Relaxed structures: P63/mmc Mg(0001) on F-43m YPtSb(110)

11 cells of Mg(0001) on 3 of YPtSb(110), with [5-4-10] along [1-1-2]; the film is strained by +1.8% and −4.5% in the plane and +0.6% along its normal. The learned potential PET-MAD placed the film on the substrate, for up to three pairs of terminations. DFT then relaxed up to 6 Å on each side of the interface, with the rest of the substrate held and the rest of the film rigid, and the same atoms of each slab alone.

The interface (Mg55Pt30Sb30Y30), relaxed in r2SCAN+rVV10:
145
Lattice="4.6425 6.5655 0 -9.285 6.5655 0 0 0 48" pbc="T T F"
Sb -6.965 6.561 7.043
Sb -2.322 6.561 7.043
Sb 2.32 6.561 7.043
Y -2.319 3.272 7.144
Y -6.962 9.838 7.144
Y -2.319 9.838 7.144
Pt -4.64 4.957 7.339
Pt 0.002 4.957 7.339
Pt -4.64 11.523 7.339
Pt -2.324 1.679 9.448
Pt -6.966 8.244 9.448
Pt -2.324 8.244 9.448
Y 0 0.022 9.468
Sb -0.001 3.266 9.473
Y -4.642 6.588 9.468
Y 0 6.588 9.468
Sb -4.643 9.832 9.473
Sb -0.001 9.832 9.473
Y -2.321 3.283 11.786
Y 2.321 3.283 11.786
Pt -4.643 4.924 11.786
Pt 0 4.924 11.786
Sb -6.964 6.566 11.786
Sb -2.321 6.566 11.786
Sb 2.321 6.565 11.786
Y -2.321 9.848 11.786
Pt -4.643 11.49 11.786
Y 0 0 14.107
Pt -2.321 1.641 14.107
Sb -4.643 3.283 14.107
Sb 0 3.283 14.107
Y -4.643 6.566 14.107
Y 0 6.566 14.107
Pt -6.964 8.207 14.107
Pt -2.321 8.207 14.107
Sb -4.643 9.848 14.107
Y -2.321 3.283 16.428
Y 2.321 3.283 16.428
Pt -4.643 4.924 16.428
Pt 0 4.924 16.428
Sb -6.964 6.566 16.428
Sb -2.321 6.566 16.428
Sb 2.321 6.565 16.428
Y -2.321 9.848 16.428
Pt -4.643 11.49 16.428
Y 0 0 18.749
Pt -2.321 1.641 18.749
Sb -4.643 3.283 18.749
Sb 0 3.283 18.749
Y -4.643 6.566 18.749
Y 0 6.566 18.749
Pt -6.964 8.207 18.749
Pt -2.321 8.207 18.749
Sb -4.643 9.848 18.749
Y -2.321 3.283 21.07
Y 2.321 3.283 21.07
Pt -4.643 4.924 21.07
Pt 0 4.924 21.07
Sb -6.964 6.566 21.07
Sb -2.321 6.566 21.07
Sb 2.321 6.565 21.07
Y -2.321 9.848 21.07
Pt -4.643 11.49 21.07
Y 0 0 23.392
Pt -2.321 1.641 23.392
Sb -4.643 3.283 23.392
Sb 0 3.283 23.392
Y -4.643 6.566 23.392
Y 0 6.566 23.392
Pt -6.964 8.207 23.392
Pt -2.321 8.207 23.392
Sb -4.643 9.848 23.392
Pt 0.018 4.91 25.647
Sb -6.971 6.517 25.637
Y -2.329 3.261 25.724
Pt -4.657 4.914 25.667
Sb -2.346 6.555 25.724
Sb 2.336 6.56 25.713
Pt -4.665 11.464 25.656
Y -6.968 9.778 25.811
Y -2.326 9.766 25.781
Y 0.092 0.184 27.899
Y 0.002 6.607 27.941
Y -4.768 6.767 27.926
Sb -4.657 3.361 28.016
Pt -2.312 1.651 28.122
Sb -0.078 3.448 28.063
Sb -4.594 10.036 28.059
Pt -2.303 8.186 28.391
Pt -7.001 8.587 28.568
Mg -2.496 3.219 30.311
Mg -2.799 6.279 30.491
Mg 2.468 6.793 30.472
Mg -6.394 10.374 30.461
Mg -5.431 4.535 30.589
Mg -3.373 9.134 30.639
Mg 0.422 1.914 30.656
Mg -0.472 8.078 30.67
Mg 0.002 4.976 30.761
Mg -6.044 7.379 30.782
Mg -3.829 12.062 30.81
Mg -3.678 4.445 33.116
Mg -0.795 3.27 33.175
Mg 1.774 5.066 33.199
Mg -4.131 7.405 33.233
Mg 1.351 8.045 33.201
Mg -1.617 9.259 33.222
Mg -4.633 10.373 33.203
Mg -0.393 0.283 33.25
Mg -6.711 5.658 33.28
Mg -1.211 6.294 33.253
Mg -7.155 8.633 33.29
Mg 0.416 1.953 35.796
Mg -2.538 3.147 35.796
Mg -5.493 4.34 35.796
Mg -0.006 4.937 35.796
Mg -2.961 6.131 35.796
Mg 2.526 6.728 35.796
Mg -5.915 7.325 35.796
Mg -0.428 7.922 35.796
Mg -3.383 9.115 35.796
Mg -6.337 10.309 35.796
Mg -3.804 12.1 35.796
Mg -0.355 0.292 38.403
Mg -0.777 3.276 38.403
Mg -3.732 4.47 38.403
Mg 1.755 5.067 38.403
Mg -6.686 5.664 38.403
Mg -1.199 6.261 38.403
Mg -4.154 7.454 38.403
Mg 1.333 8.051 38.403
Mg -7.108 8.648 38.403
Mg -1.622 9.245 38.403
Mg -4.576 10.438 38.403
Mg 0.419 1.958 41.032
Mg -2.536 3.152 41.032
Mg -5.49 4.346 41.032
Mg -0.003 4.943 41.032
Mg -2.958 6.136 41.032
Mg 2.529 6.733 41.032
Mg -5.912 7.33 41.032
Mg -0.425 7.927 41.032
Mg -3.38 9.121 41.032
Mg -6.334 10.314 41.032
Mg -3.802 12.105 41.032

The strained slab of P63/mmc Mg(0001) alone (Mg55), relaxed in r2SCAN+rVV10:
55
Lattice="4.6425 6.5655 0 -9.285 6.5655 0 0 0 24" pbc="T T F"
Mg 0.412 2.012 6.774
Mg -2.543 3.205 6.774
Mg -5.497 4.399 6.775
Mg -0.01 4.997 6.779
Mg -2.964 6.19 6.777
Mg 2.523 6.787 6.777
Mg -5.918 7.384 6.777
Mg -0.433 7.981 6.776
Mg -3.386 9.174 6.775
Mg -6.341 10.368 6.775
Mg -3.808 12.159 6.777
Mg -0.371 0.321 9.429
Mg -0.794 3.305 9.427
Mg -3.748 4.498 9.428
Mg 1.739 5.095 9.428
Mg -6.702 5.692 9.429
Mg -1.216 6.29 9.429
Mg -4.17 7.483 9.429
Mg 1.316 8.079 9.428
Mg -7.125 8.677 9.428
Mg -1.638 9.274 9.428
Mg -4.593 10.467 9.427
Mg 0.406 2 11.999
Mg -2.549 3.194 11.999
Mg -5.503 4.388 11.999
Mg -0.016 4.985 11.999
Mg -2.971 6.178 11.999
Mg 2.516 6.775 11.999
Mg -5.925 7.372 11.999
Mg -0.439 7.969 11.999
Mg -3.393 9.163 11.999
Mg -6.347 10.357 11.999
Mg -3.815 12.147 11.999
Mg -0.366 0.339 14.607
Mg -0.788 3.324 14.607
Mg -3.742 4.517 14.607
Mg 1.745 5.114 14.607
Mg -6.696 5.711 14.607
Mg -1.21 6.308 14.607
Mg -4.164 7.502 14.607
Mg 1.322 8.098 14.607
Mg -7.119 8.695 14.607
Mg -1.632 9.292 14.607
Mg -4.586 10.486 14.607
Mg 0.408 2.006 17.236
Mg -2.546 3.199 17.236
Mg -5.5 4.393 17.236
Mg -0.014 4.99 17.236
Mg -2.968 6.184 17.236
Mg 2.519 6.78 17.236
Mg -5.922 7.377 17.236
Mg -0.436 7.974 17.236
Mg -3.39 9.168 17.236
Mg -6.344 10.362 17.236
Mg -3.812 12.152 17.236
